Relaxed structures from a DFT study of a Ga vacancy near the interface of Al2O3 on GaN(0001)

They can include metastable forms and reference structures, such as a clean host or a free molecule. Learned potentials proposed many of the starting structures, and made any amorphous part.

A periodic cell (Al52Ga74H4N75O79, charge +1), relaxed in r2SCAN:
284
Lattice="11.4785 0 0 -0.4415 11.47 0 -0.3313 -0.3754 23.6772" pbc="T T T"
N 0.789 10.095 0.039
N 8.74 2.449 0.105
N 2.498 3.996 0.074
N 10.957 4.783 0.11
N 4.547 6.204 0.14
N 7.009 8.718 0.133
N 6.529 0.182 0.243
N 0.325 1.694 0.185
N 3.9 9.372 0.199
N 1.668 7.075 0.263
N 10.043 7.842 0.298
N 9.156 10.905 0.289
Ga 5.138 1.483 0.681
Ga 2.149 2.189 0.701
Ga 7.319 3.727 0.678
Ga 2.539 10.63 0.747
Ga 10.471 3.014 0.767
Ga 4.304 4.464 0.772
Ga 1.23 5.258 0.801
Ga 9.586 6.031 0.807
Ga 3.487 7.589 0.835
Ga 0.336 8.376 0.84
Ga 10.968 11.345 0.798
Ga 8.287 0.725 0.859
Ga 8.689 9.086 0.913
Ga 5.65 9.828 0.853
N 5.174 1.456 2.669
N 2.103 2.211 2.671
N 10.495 2.985 2.716
N 7.385 3.744 2.664
N 4.293 4.494 2.728
N 1.22 5.276 2.741
N 9.607 6.03 2.746
N 2.532 10.634 2.714
N 10.951 11.389 2.74
N 8.28 0.706 2.782
N 3.417 7.584 2.77
N 0.343 8.345 2.773
N 8.726 9.114 2.828
N 5.634 9.882 2.783
N 6.514 6.832 2.92
Ga 3.421 0.947 3.348
Ga 5.63 3.227 3.337
Ga 7.833 5.515 3.325
Ga 4.736 6.286 3.334
Ga 6.498 0.209 3.378
Ga 0.347 1.71 3.361
Ga 8.721 2.5 3.368
Ga 2.533 3.983 3.366
Ga 10.936 4.759 3.386
Ga 1.658 7.056 3.4
Ga 10.053 7.817 3.401
Ga 6.953 8.614 3.412
Ga 3.856 9.373 3.385
Ga 0.789 10.126 3.409
Ga 9.181 10.908 3.407
N 6.512 0.198 5.324
N 3.416 0.947 5.306
N 0.341 1.705 5.317
N 8.734 2.483 5.322
N 5.638 3.234 5.294
N 2.53 3.992 5.321
N 10.936 4.76 5.337
N 7.843 5.528 5.305
N 4.748 6.3 5.316
N 1.654 7.052 5.345
N 10.057 7.819 5.346
N 3.859 9.37 5.333
N 0.777 10.117 5.35
N 6.964 8.613 5.37
N 9.182 10.898 5.351
Ga 7.4 3.745 5.948
Ga 4.305 4.503 5.923
Ga 6.523 6.808 5.941
Ga 11.388 -0.07 5.999
Ga 8.284 0.695 5.966
Ga 5.176 1.458 5.953
Ga 2.095 2.21 5.979
Ga 10.503 2.974 5.98
Ga 1.218 5.27 5.992
Ga 9.609 6.035 5.966
Ga 3.42 7.581 5.954
Ga 0.341 8.333 5.995
Ga 8.75 9.111 5.983
Ga 5.622 9.892 5.968
Ga 2.535 10.642 5.982
N 8.29 0.679 7.916
N 5.171 1.459 7.896
N 2.092 2.207 7.935
N 10.516 2.959 7.938
N 7.411 3.749 7.897
N 4.31 4.52 7.866
N 9.602 6.029 7.913
N 6.538 6.822 7.888
N 3.423 7.58 7.9
N 0.344 8.32 7.944
N 8.763 9.101 7.929
N 5.629 9.89 7.911
N 2.528 10.636 7.926
N -0.077 -0.087 7.951
N 1.212 5.267 7.959
Ga 8.737 2.461 8.542
Ga 5.631 3.242 8.503
Ga 2.566 3.985 8.543
Ga 4.765 6.308 8.489
Ga 6.975 8.624 8.519
Ga 3.858 9.371 8.543
Ga 6.51 0.214 8.557
Ga 3.418 0.939 8.587
Ga 0.346 1.677 8.634
Ga 10.901 4.755 8.581
Ga 7.839 5.537 8.559
Ga 1.672 7.062 8.579
Ga 10.064 7.795 8.59
Ga 0.786 10.091 8.62
Ga 9.193 10.892 8.584
N 5.631 3.26 10.426
N 4.781 6.326 10.408
N 6.988 8.671 10.447
N 6.487 0.255 10.501
N 3.398 0.93 10.537
N 8.739 2.457 10.477
N 2.6 3.98 10.5
N 7.813 5.539 10.516
N 10.068 7.758 10.539
N 3.853 9.38 10.479
N 9.216 10.892 10.529
N 0.344 1.641 10.626
N 10.874 4.749 10.552
N 1.697 7.035 10.558
N 0.8 10.024 10.579
Ga 1.224 5.221 11.003
Ga 10.475 2.933 11.145
Ga 7.391 3.725 11.05
Ga 4.375 4.562 11.069
Ga 6.509 6.873 11.073
Ga 3.488 7.592 11.089
Ga 8.772 9.114 11.097
Ga 5.631 9.927 11.063
Ga 8.277 0.675 11.173
Ga 5.144 1.524 11.167
Ga 2.123 2.217 11.204
Ga 2.536 10.616 11.209
Ga 9.535 6.024 11.277
Ga 0.339 8.242 11.256
Ga -0.509 11.276 11.306
H 8.307 0.611 12.709
O 1.106 5.032 12.831
O 6.589 7.391 12.832
O 4.795 1.936 12.94
O 7.32 3.369 12.869
O 4.78 4.782 12.907
O 3.888 7.512 12.885
O 9.079 8.966 12.922
O 5.34 10.004 12.875
O 1.838 2.457 13.04
O 10.398 3.005 13.077
O 9.036 6.132 13.129
O -0.246 10.713 13.097
O 2.559 10.835 13.088
O 0.228 7.856 13.159
Al 5.608 3.309 13.74
Al 8.147 7.674 13.665
Al 0.513 3.595 13.789
Al 5.301 8.389 13.807
Al 8.73 2.901 13.882
Al 4.036 6.069 13.912
Al 0.845 6.382 13.935
Al 4.168 10.902 13.937
Al 10.576 9.202 14.073
Al 1.139 11.136 14.31
Al 2.846 2.398 14.52
O 8.66 1.325 14.74
O -0.282 5.232 14.821
O 2.435 6.198 14.752
Al 9.348 5.733 14.907
O 6.971 8.623 14.852
O 5.542 0.472 15.008
O 4.122 3.597 14.981
O 4.255 9.426 14.968
O 5.088 6.86 15.059
O 9.653 7.622 15.097
O 3.053 0.74 15.21
O 0.427 0.782 15.18
O 6.659 2.973 15.218
O 8.982 4.016 15.178
O 0.717 9.619 15.231
O 9.449 10.244 15.219
Al 10.152 0.501 15.366
O 1.364 3.146 15.355
Al 7.031 1.172 15.59
O 7.537 5.944 15.648
Al 7.965 9.641 15.943
Al 6.507 7.319 16.123
Al 7.466 4.22 16.277
Al 4.507 0.84 16.495
Al 2.432 6.498 16.499
Al 0.629 1.979 16.634
Al -0.142 5.071 16.625
O 7.26 11.094 16.56
Al 4.338 3.964 16.709
Al 4.079 9.164 16.658
O 10.326 1.45 16.836
O 2.602 8.219 16.846
O 0.751 6.519 16.879
Al 0.982 9.084 16.888
O 9.742 5.823 16.958
Al 9.626 7.609 17.013
O 7.976 8.271 17.083
O 6.152 1.44 17.207
O 3.814 2.367 17.265
O 5.919 4.523 17.344
O 5.337 8.062 17.347
O 3.223 5.21 17.405
O 10.771 8.898 17.435
O 0.01 3.564 17.507
O 3.98 10.756 17.463
O 8.505 3.816 17.765
Al 9.547 2.448 18.029
Al 7.141 0.36 18.081
O 1.519 1.394 18.12
O 1.559 9.847 18.477
Al 9.069 5.356 18.681
O 8.488 1.18 18.767
Al 3.282 2.309 18.945
O 9.698 7.217 19.006
Al 5.073 7.673 19.056
Al 10.269 9.298 19.113
Al 1.531 -0.029 19.205
Al 5.883 4.635 19.162
O 2.136 3.672 19.347
O 5.907 10.782 19.256
O -0.632 11.016 19.304
Al 0.312 3.464 19.375
Al 2.929 5.318 19.367
O 4.652 6.006 19.401
O 3.75 8.806 19.439
O 8.68 10.111 19.371
Al 4.091 10.648 19.363
O 10.566 2.189 19.494
O 10.705 4.954 19.461
O 1.668 6.64 19.456
O 3.395 0.602 19.607
Al 9.861 0.493 19.68
O 4.809 3.268 19.657
O 7.529 5.2 19.681
Al 1.944 8.442 19.656
Al -0.197 6.666 19.82
O 6.494 8.072 19.946
Al 7.108 9.666 19.869
O 0.11 8.504 20.089
O 1.577 -0.284 21.139
O 0.541 3.613 21.306
O 3.059 5.127 21.278
O 3.977 10.618 21.335
O 9.319 0.619 21.415
O 6.719 2.079 21.356
Al 5.229 2.945 21.525
O 8.986 3.816 21.514
O 5.812 4.765 21.549
O 2.038 8.643 21.481
O 3.411 2.286 21.561
Al 7.614 5.102 21.578
O 10.777 6.316 21.563
O 7.235 9.738 21.641
Al 3.165 0.455 21.669
O 8.011 6.892 21.745
Al 2.24 3.645 21.849
O 4.834 7.628 21.777
O 10.02 9.253 21.756
Al 0.472 9.587 21.761
Al 8.344 2.119 21.879
Al 10.61 4.512 21.885
Al 6.622 8.032 21.902
Al 4.485 5.883 22.005
Al 3.667 8.995 22.016
Al 9.616 7.519 22.143
Al 8.755 10.465 22.141
H -0.025 1.298 22.84
H 6.23 -0.243 22.898
H 1.357 6.729 22.919
N 7.739 4.92 23.573
N 3.081 0.512 23.654
N 5.244 2.858 23.662

A periodic cell (Al52Ga74H4N75O79, charge -1, net moment 2 μB), relaxed in r2SCAN:
284
Lattice="11.4785 0 0 -0.4415 11.47 0 -0.3313 -0.3754 23.6772" pbc="T T T"
N 0.783 10.095 0.04
N 8.74 2.447 0.114
N 2.511 3.988 0.088
N 10.965 4.782 0.133
N 4.624 6.243 0.146
N 7 8.769 0.086
N 6.524 0.19 0.249
N 0.327 1.687 0.199
N 3.891 9.372 0.2
N 1.653 7.08 0.274
N 10.032 7.839 0.297
N 9.154 10.891 0.293
Ga 5.144 1.503 0.682
Ga 2.15 2.2 0.71
Ga 7.323 3.724 0.688
Ga 10.471 3.011 0.778
Ga 4.32 4.522 0.759
Ga 1.242 5.252 0.807
Ga 9.598 6.022 0.825
Ga 3.508 7.55 0.824
Ga 0.334 8.364 0.845
Ga 2.536 10.628 0.752
Ga 10.962 11.344 0.806
Ga 8.293 0.729 0.861
Ga 8.695 9.083 0.928
Ga 5.625 9.848 0.867
N 5.18 1.461 2.672
N 2.107 2.212 2.682
N 10.499 2.982 2.728
N 7.393 3.746 2.669
N 4.304 4.501 2.726
N 2.534 10.636 2.718
N 10.951 11.388 2.748
N 8.285 0.707 2.788
N 1.226 5.273 2.752
N 9.616 6.026 2.758
N 6.544 6.834 2.849
N 3.426 7.582 2.769
N 0.344 8.343 2.781
N 8.727 9.112 2.834
N 5.64 9.88 2.788
Ga 3.429 0.949 3.347
Ga 5.635 3.241 3.335
Ga 7.807 5.551 3.333
Ga 4.806 6.307 3.308
Ga 6.501 0.203 3.378
Ga 0.352 1.71 3.364
Ga 8.719 2.506 3.371
Ga 2.555 3.993 3.362
Ga 10.941 4.761 3.39
Ga 1.677 7.056 3.394
Ga 10.051 7.813 3.405
Ga 6.947 8.563 3.414
Ga 3.863 9.361 3.381
Ga 0.791 10.122 3.409
Ga 9.177 10.901 3.411
N 6.514 0.199 5.329
N 3.421 0.946 5.31
N 0.346 1.702 5.325
N 8.738 2.478 5.331
N 5.643 3.235 5.301
N 2.537 3.99 5.327
N 10.943 4.756 5.347
N 7.86 5.514 5.324
N 4.745 6.299 5.317
N 1.657 7.052 5.349
N 3.863 9.369 5.337
N 10.059 7.816 5.355
N 6.97 8.623 5.381
N 0.781 10.115 5.355
N 9.186 10.896 5.359
Ga 4.315 4.519 5.919
Ga 6.527 6.806 5.911
Ga 3.433 7.57 5.947
Ga 11.39 -0.074 5.997
Ga 8.286 0.693 5.965
Ga 5.183 1.463 5.951
Ga 2.103 2.212 5.975
Ga 10.505 2.972 5.979
Ga 7.407 3.752 5.953
Ga 1.225 5.269 5.987
Ga 9.605 6.027 5.968
Ga 0.342 8.327 5.99
Ga 8.742 9.104 5.984
Ga 5.632 9.884 5.967
Ga 2.543 10.638 5.978
N 8.291 0.676 7.922
N 5.171 1.458 7.902
N 2.094 2.206 7.94
N 10.517 2.957 7.945
N 7.412 3.743 7.91
N 4.311 4.516 7.874
N 9.609 6.027 7.924
N 6.54 6.82 7.885
N 3.422 7.582 7.906
N 0.346 8.319 7.947
N 8.768 9.099 7.938
N 5.627 9.892 7.919
N 2.529 10.637 7.93
N -0.076 -0.088 7.956
N 1.215 5.265 7.965
Ga 8.734 2.459 8.543
Ga 5.631 3.242 8.504
Ga 2.572 3.985 8.539
Ga 7.838 5.537 8.548
Ga 4.771 6.308 8.477
Ga 6.974 8.619 8.505
Ga 3.86 9.369 8.539
Ga 6.508 0.21 8.557
Ga 3.421 0.938 8.583
Ga 0.347 1.676 8.629
Ga 10.903 4.754 8.578
Ga 1.677 7.062 8.574
Ga 10.065 7.793 8.587
Ga 0.788 10.089 8.613
Ga 9.192 10.887 8.581
N 5.629 3.258 10.434
N 4.78 6.325 10.407
N 6.987 8.671 10.445
N 6.486 0.256 10.507
N 3.397 0.93 10.541
N 8.738 2.457 10.483
N 2.599 3.979 10.505
N 7.813 5.538 10.518
N 10.069 7.757 10.544
N 3.851 9.38 10.483
N 9.215 10.892 10.53
N 0.344 1.639 10.629
N 10.874 4.747 10.557
N 1.696 7.033 10.563
N 0.8 10.023 10.579
Ga 7.39 3.726 11.047
Ga 1.223 5.219 11
Ga 10.473 2.932 11.141
Ga 4.375 4.564 11.064
Ga 6.509 6.875 11.062
Ga 3.489 7.591 11.081
Ga 8.771 9.113 11.088
Ga 5.632 9.927 11.057
Ga 8.278 0.675 11.178
Ga 5.145 1.525 11.168
Ga 2.122 2.218 11.201
Ga 2.537 10.616 11.205
Ga 9.533 6.023 11.27
Ga 0.339 8.241 11.252
Ga -0.512 11.274 11.297
H 8.31 0.622 12.712
O 1.101 5.029 12.833
O 6.581 7.387 12.83
O 4.794 1.929 12.947
O 7.312 3.373 12.872
O 4.764 4.777 12.915
O 3.88 7.513 12.885
O 9.071 8.964 12.92
O 5.337 10.002 12.876
O 1.837 2.456 13.042
O 10.393 3.001 13.08
O 9.032 6.132 13.133
O -0.25 10.702 13.09
O 2.556 10.838 13.091
O 0.225 7.855 13.164
Al 5.601 3.307 13.743
Al 8.139 7.672 13.657
Al 0.508 3.59 13.788
Al 5.295 8.387 13.802
Al 8.722 2.9 13.88
Al 4.026 6.072 13.911
Al 0.836 6.377 13.934
Al 4.167 10.901 13.936
Al 10.567 9.198 14.067
Al 1.13 11.14 14.3
Al 2.841 2.4 14.525
O 8.648 1.328 14.747
O -0.289 5.228 14.821
O 2.426 6.2 14.753
Al 9.339 5.735 14.912
O 6.966 8.622 14.85
O 5.531 0.469 15.017
O 4.121 3.588 14.995
O 4.248 9.424 14.969
O 0.408 0.791 15.148
O 5.082 6.86 15.055
O 9.652 7.625 15.098
O 3.039 0.746 15.219
O 6.651 2.973 15.222
O 8.973 4.016 15.176
O 0.711 9.633 15.234
O 9.439 10.242 15.212
Al 10.139 0.498 15.356
O 1.357 3.147 15.357
Al 7.021 1.172 15.594
O 7.525 5.939 15.649
Al 7.959 9.638 15.943
Al 6.499 7.318 16.122
Al 7.46 4.216 16.287
Al 4.494 0.841 16.506
Al 2.419 6.491 16.503
Al 0.621 1.959 16.624
Al -0.157 5.054 16.627
O 7.254 11.092 16.56
Al 4.342 3.959 16.724
Al 4.067 9.161 16.659
O 10.321 1.419 16.836
O 2.583 8.218 16.835
O 9.73 5.824 16.943
O 0.744 6.49 16.893
Al 0.978 9.108 16.892
Al 9.625 7.61 17.019
O 7.972 8.266 17.076
O 6.149 1.438 17.211
O 3.814 2.365 17.288
O 5.329 8.064 17.34
O 5.925 4.513 17.363
O 3.226 5.21 17.393
O 10.769 8.905 17.433
O -0.03 3.534 17.493
O 3.973 10.754 17.459
O 8.514 3.811 17.76
Al 9.579 2.455 18.022
Al 7.151 0.369 18.085
O 1.493 1.355 18.083
O 1.553 9.85 18.478
Al 9.073 5.354 18.674
O 8.499 1.192 18.761
Al 3.332 2.329 18.991
O 9.697 7.22 18.99
Al 5.065 7.676 19.055
Al 10.265 9.297 19.121
Al 1.528 -0.023 19.203
Al 5.887 4.645 19.198
O 2.135 3.667 19.306
O 8.672 10.116 19.334
O 5.904 10.793 19.252
O -0.634 11.009 19.324
Al 0.319 3.47 19.383
O 10.725 4.966 19.408
Al 2.933 5.315 19.378
O 4.651 6.009 19.368
O 3.742 8.812 19.409
Al 4.086 10.651 19.366
O 10.581 2.187 19.5
O 1.675 6.641 19.456
O 3.39 0.603 19.593
Al 9.862 0.498 19.684
O 4.822 3.265 19.665
O 7.548 5.205 19.676
Al 1.942 8.443 19.658
Al -0.196 6.662 19.816
O 6.501 8.082 19.917
Al 7.11 9.678 19.859
O 0.11 8.495 20.081
O 1.578 -0.28 21.139
O 6.735 2.097 21.343
O 0.553 3.644 21.298
O 3.076 5.111 21.258
O 3.969 10.616 21.324
O 9.315 0.613 21.413
O 3.403 2.285 21.538
O 9.002 3.818 21.521
O 5.816 4.784 21.506
O 10.754 6.304 21.548
O 2.037 8.654 21.473
Al 5.244 2.956 21.57
Al 7.621 5.105 21.582
O 7.24 9.739 21.625
Al 3.16 0.458 21.688
O 8 6.902 21.733
O 4.822 7.64 21.726
O 10.014 9.25 21.738
Al 0.471 9.592 21.773
Al 8.35 2.123 21.903
Al 2.248 3.655 21.89
Al 10.618 4.507 21.936
Al 6.608 8.034 21.865
Al 3.663 8.995 22.031
Al 4.478 5.888 22.054
Al 9.607 7.515 22.15
Al 8.754 10.464 22.154
H 6.226 -0.231 22.905
H -0.021 1.291 22.855
H 1.349 6.729 22.932
N 5.247 2.874 23.646
N 7.748 4.921 23.56
N 3.083 0.514 23.657

A periodic cell (Al52Ga74H4N75O79, charge +1), relaxed in r2SCAN:
284
Lattice="11.4785 0 0 -0.4415 11.47 0 -0.3313 -0.3754 23.6772" pbc="T T T"
N 0.787 10.141 0.044
N 8.661 2.502 0.115
N 2.405 4.003 0.063
N 0.261 1.753 0.197
N 10.743 4.898 0.167
N 4.531 6.211 0.194
N 3.9 9.36 0.199
N 6.526 0.083 0.26
N 1.589 7.099 0.253
N 10.056 7.942 0.308
N 9.155 10.939 0.291
N 7.058 8.321 0.39
Ga 5.111 1.417 0.677
Ga 2.107 2.215 0.7
Ga 4.215 4.489 0.747
Ga 10.407 3.08 0.801
Ga 7.175 3.493 0.801
Ga 1.137 5.288 0.791
Ga 3.432 7.552 0.797
Ga 2.547 10.635 0.751
Ga 10.964 11.394 0.805
Ga 8.273 0.712 0.867
Ga 0.348 8.427 0.859
Ga 5.658 9.7 0.9
Ga 9.471 6.275 0.98
Ga 8.724 9.161 0.958
N 7.226 6.93 1.079
N 6.729 6.919 2.514
N 11.414 -0.043 2.745
N 5.196 1.466 2.659
N 2.116 2.237 2.67
N 10.495 3.017 2.736
N 7.394 3.788 2.675
N 4.312 4.504 2.704
N 1.224 5.298 2.732
N 3.438 7.607 2.742
N 2.556 10.656 2.712
N 8.289 0.738 2.786
N 0.374 8.377 2.788
N 5.665 9.874 2.806
N 9.653 6.078 2.853
N 8.788 9.171 2.86
Ga 4.832 6.329 3.157
Ga 3.432 0.969 3.348
Ga 6.51 0.212 3.385
Ga 0.366 1.743 3.37
Ga 8.741 2.518 3.401
Ga 5.61 3.244 3.355
Ga 2.55 4.019 3.356
Ga 10.967 4.782 3.418
Ga 7.868 5.569 3.372
Ga 1.693 7.074 3.397
Ga 7.026 8.643 3.427
Ga 3.871 9.38 3.386
Ga 0.813 10.159 3.417
Ga 9.212 10.957 3.436
Ga 10.102 7.88 3.467
N 4.819 6.332 5.189
N 6.532 0.213 5.324
N 3.437 0.967 5.302
N 0.361 1.729 5.322
N 8.749 2.506 5.336
N 5.66 3.248 5.291
N 2.556 4.02 5.31
N 7.857 5.55 5.302
N 1.685 7.068 5.341
N 3.882 9.388 5.327
N 10.959 4.777 5.359
N 10.088 7.848 5.389
N 6.996 8.62 5.354
N 0.799 10.141 5.355
N 9.203 10.928 5.37
Ga 4.339 4.558 5.882
Ga 6.541 6.83 5.947
Ga 3.473 7.58 5.912
Ga -0.066 -0.047 6.013
Ga 8.297 0.715 5.983
Ga 5.196 1.473 5.958
Ga 2.122 2.237 5.976
Ga 10.525 2.992 5.996
Ga 7.414 3.771 5.96
Ga 1.244 5.291 5.997
Ga 9.627 6.054 5.977
Ga 0.381 8.353 6.01
Ga 8.768 9.135 6.004
Ga 5.648 9.897 5.964
Ga 2.561 10.658 5.983
N 4.332 4.542 7.835
N 8.306 0.694 7.925
N 5.188 1.472 7.896
N 2.112 2.222 7.931
N 10.531 2.972 7.946
N 7.426 3.764 7.899
N 9.618 6.042 7.92
N 6.555 6.837 7.886
N 3.451 7.587 7.871
N 8.781 9.118 7.942
N 5.649 9.903 7.905
N 2.548 10.647 7.925
N -0.058 -0.073 7.96
N 1.232 5.281 7.961
N 0.37 8.335 7.953
Ga 8.748 2.477 8.546
Ga 5.642 3.26 8.496
Ga 2.593 4.001 8.53
Ga 4.784 6.32 8.484
Ga 6.991 8.638 8.521
Ga 3.879 9.376 8.531
Ga 6.524 0.222 8.56
Ga 3.435 0.95 8.582
Ga 0.365 1.691 8.634
Ga 10.919 4.77 8.582
Ga 7.853 5.551 8.559
Ga 1.704 7.075 8.57
Ga 10.084 7.81 8.59
Ga 0.807 10.105 8.624
Ga 9.21 10.907 8.594
N 5.638 3.265 10.422
N 4.792 6.331 10.405
N 6.504 0.26 10.503
N 3.409 0.933 10.532
N 8.75 2.471 10.477
N 2.617 3.986 10.492
N 7.823 5.547 10.516
N 10.082 7.768 10.539
N 7 8.678 10.45
N 3.867 9.385 10.472
N 9.229 10.905 10.538
N 0.357 1.648 10.624
N 10.889 4.758 10.553
N 1.714 7.042 10.553
N 0.812 10.033 10.583
Ga 7.399 3.733 11.046
Ga 1.241 5.227 10.992
Ga 10.487 2.941 11.136
Ga 4.388 4.569 11.064
Ga 6.52 6.881 11.066
Ga 3.503 7.6 11.082
Ga 8.785 9.124 11.092
Ga 5.643 9.935 11.062
Ga 8.292 0.69 11.179
Ga 5.158 1.524 11.153
Ga 2.135 2.223 11.19
Ga 0.354 8.247 11.248
Ga 2.551 10.62 11.205
Ga 9.547 6.033 11.265
Ga -0.497 11.284 11.309
H 8.332 0.664 12.715
O 1.126 5.025 12.823
O 6.581 7.387 12.833
O 4.805 1.888 12.938
O 7.316 3.355 12.862
O 4.784 4.769 12.913
O 3.89 7.515 12.885
O 9.078 8.969 12.922
O 5.342 10.008 12.878
O 1.834 2.442 13.03
O 10.405 2.991 13.073
O 9.038 6.138 13.12
O -0.243 10.706 13.106
O 2.56 10.826 13.088
O 0.236 7.85 13.153
Al 8.143 7.675 13.649
Al 5.603 3.275 13.723
Al 0.519 3.588 13.775
Al 5.298 8.397 13.803
Al 8.731 2.868 13.862
Al 4.047 6.072 13.902
Al 0.861 6.378 13.92
Al 4.168 10.912 13.935
Al 10.576 9.191 14.066
Al 1.143 11.109 14.315
Al 2.831 2.358 14.505
O 8.667 1.316 14.774
O -0.27 5.223 14.805
O 2.447 6.19 14.752
O 6.971 8.618 14.849
Al 9.358 5.727 14.883
O 5.544 0.455 15.033
O 4.103 3.546 14.954
O 4.255 9.427 14.973
O 8.968 4.015 15.138
O 5.082 6.86 15.07
O 9.664 7.622 15.085
O 3.056 0.712 15.214
O 0.441 0.762 15.204
O 6.651 2.936 15.203
O 0.722 9.594 15.239
O 9.452 10.237 15.226
Al 10.165 0.491 15.376
O 1.359 3.132 15.352
Al 7.032 1.154 15.612
O 7.541 5.941 15.656
Al 7.964 9.635 15.934
Al 6.508 7.318 16.121
Al 7.452 4.203 16.218
Al 4.507 0.821 16.509
Al 2.44 6.496 16.496
Al 0.628 1.979 16.643
Al -0.109 5.067 16.602
O 7.247 11.067 16.577
Al 4.27 3.931 16.664
Al 4.093 9.156 16.662
O 10.336 1.444 16.85
O 9.764 5.822 16.914
O 0.751 6.541 16.86
O 2.618 8.209 16.868
Al 0.982 9.055 16.895
Al 9.635 7.617 16.978
O 7.987 8.268 17.075
O 6.146 1.415 17.239
O 5.866 4.493 17.239
O 3.789 2.344 17.271
O 3.176 5.168 17.4
O 5.354 8.064 17.367
O 10.763 8.903 17.445
O 0.026 3.575 17.516
O 3.992 10.739 17.491
O 8.494 3.795 17.716
Al 9.509 2.414 18.026
Al 7.115 0.3 18.104
O 1.512 1.391 18.145
O 1.551 9.831 18.492
Al 9.074 5.36 18.565
O 8.468 1.14 18.765
Al 3.204 2.287 18.935
Al 5.795 4.627 19.004
O 9.669 7.21 18.983
Al 5.085 7.665 19.078
Al 10.239 9.288 19.122
Al 1.503 -0.05 19.214
O 4.635 5.995 19.349
O 5.907 10.726 19.314
O -0.672 11.016 19.294
Al 0.251 3.486 19.4
O 2.081 3.66 19.397
O 10.639 4.96 19.44
Al 2.913 5.299 19.391
Al 4.077 10.63 19.389
O 10.51 2.201 19.517
O 7.452 5.238 19.48
O 1.64 6.619 19.468
O 3.748 8.782 19.477
O 8.65 10.081 19.499
O 3.383 0.593 19.618
O 4.771 3.305 19.645
Al 9.825 0.486 19.713
Al 1.928 8.423 19.67
Al -0.232 6.662 19.815
O 6.512 7.987 20.008
Al 7.078 9.6 19.982
O 0.086 8.494 20.09
O 1.549 -0.283 21.133
Al 7.559 5.122 21.229
O 6.66 2.07 21.314
O 0.448 3.674 21.342
O 3.086 5.105 21.273
O 3.956 10.615 21.347
O 9.239 0.622 21.439
Al 5.184 2.962 21.502
O 2.02 8.643 21.49
O 3.372 2.299 21.555
O 8.834 3.901 21.584
O 5.864 4.782 21.637
O 10.734 6.324 21.553
Al 3.142 0.462 21.665
Al 2.182 3.663 21.85
O 4.834 7.61 21.822
O 10.009 9.246 21.769
Al 0.462 9.591 21.778
O 7.223 9.596 21.783
Al 8.257 2.128 21.896
O 8 6.732 21.867
Al 10.512 4.561 21.956
Al 3.659 8.985 22.021
Al 4.461 5.864 22.121
Al 6.609 7.903 22.057
Al 9.61 7.519 22.174
Al 8.738 10.448 22.155
H 6.212 -0.327 22.915
H -0.082 1.36 22.852
H 1.285 6.756 22.911
N 3.052 0.523 23.647
N 5.186 2.844 23.647
